Relaxed point defects in Hf12O23 (P1)

Each is one defect in a periodic cell, named by the atoms that it adds and removes. Nearby atoms may have rearranged, and its site needn't be the most stable one. Unless it was free, the lattice is the bulk crystal's, which may come from another functional.

One Hf vacancy (Hf35O69), relaxed in r2SCAN:
104
Lattice="-4.3772 -7.516 7.4569 -8.6555 8.1867 -0.0022 5.7151 -17.0783 -7.4624" pbc="T T T"
O 2.825 -14.521 -5.421
O -0.211 -11.76 -5.414
O -3.192 -8.937 -5.442
Hf -4.682 -4.824 -4.902
Hf 1.131 -10.304 -4.658
Hf -1.749 -7.531 -4.656
O -2.836 -5.797 -4.663
O 0.015 -8.58 -4.508
O 3.309 -19.548 -4.351
O -2.427 -14.08 -4.408
O 2.845 -11.342 -4.377
O -2.799 -11.567 -4.004
O 2.955 -17.067 -3.853
O 0.107 -14.29 -3.936
O 2.506 -8.846 -3.932
O -0.398 -6.117 -3.872
O -3.261 -3.387 -3.889
Hf 1.943 -15.261 -3.846
Hf -1.033 -12.61 -3.736
Hf -3.936 -9.87 -3.734
Hf 1.384 -7.153 -3.677
O -5.002 -13.906 -2.971
O 0.265 -11.114 -2.951
O -2.545 -8.43 -2.983
O -5.381 -5.617 -3.004
O 0.537 -19.148 -2.886
O -1.97 -16.754 -2.933
O 1.738 -15.436 -1.712
O -1.196 -12.813 -1.678
O -4.001 -10.106 -1.688
O 1.265 -7.361 -1.671
O -1.628 -4.563 -1.675
O -4.625 -1.924 -1.677
Hf -2.429 -16.748 -0.952
Hf -5.543 -5.826 -1.036
Hf -3.342 -0.55 -0.968
Hf 0.65 -19.837 -0.936
Hf -5.152 -14.078 -0.947
Hf 0.149 -11.315 -0.928
Hf -2.664 -8.617 -0.943
Hf -0.25 -3.135 -0.925
Hf -5.855 2.291 -0.889
O -3.379 -15.085 -0.785
O -3.775 -6.88 -0.784
O -4.319 1.065 -0.807
O -6.735 -4.169 -0.717
O -1.376 -1.147 -0.66
O -7.223 4.033 -0.731
O -6.217 -12.413 -0.632
O -6.706 -9.876 -0.355
O -0.846 -15.635 -0.27
O -4.684 3.766 -0.304
O -3.732 -12.632 -0.176
O -1.317 -7.187 -0.182
O -7.502 6.493 -0.155
O -4.208 -4.417 -0.147
O -7.176 -1.719 -0.118
Hf -7.143 -16.478 0.024
Hf -1.977 -13.648 0.015
Hf -4.879 -10.876 -0.006
Hf -7.57 -8.102 0.006
Hf -2.441 -5.449 -0.004
Hf -8.19 0.043 0.006
Hf -5.691 5.355 -0.001
Hf -5.392 -2.763 0.104
O -2.971 -17.72 0.736
O -3.523 -9.442 0.738
O -0.228 -19.627 0.764
O -5.847 -14.98 0.75
O -0.648 -12.218 0.752
O -6.321 -6.744 0.757
O -1.138 -3.905 0.761
O -3.972 -1.369 0.81
O -6.839 1.512 0.778
O -2.137 -13.864 2.033
O -5.045 -11.055 2.03
O -7.918 -8.354 2.019
O -2.547 -5.642 2.04
O -5.499 -2.915 2.134
O -8.353 -0.129 2.078
Hf -3.656 -9.637 2.804
Hf -6.555 -6.938 2.832
Hf -9.448 -4.21 2.832
Hf -6.966 1.311 2.8
Hf -9.896 4.048 2.797
Hf -4.179 -1.418 2.877
O -5.19 0.338 2.901
O -1.886 -10.656 2.955
O -4.77 -7.939 2.985
O -7.684 -5.236 3.015
O -5.152 -5.471 3.422
O -2.285 -8.188 3.564
Hf -5.904 -11.898 3.716
Hf -8.772 -9.243 3.69
Hf -3.41 -6.472 3.705
O -8.099 -2.784 3.656
Hf -9.159 -1.038 3.716
Hf -6.313 -3.804 3.828
O -4.522 -10.433 4.49
O -7.351 -7.865 4.47
O -10.287 -5.022 4.486
O -6.053 -4.233 5.738
O -3.628 -6.59 5.787
O -9.429 -1.123 5.763
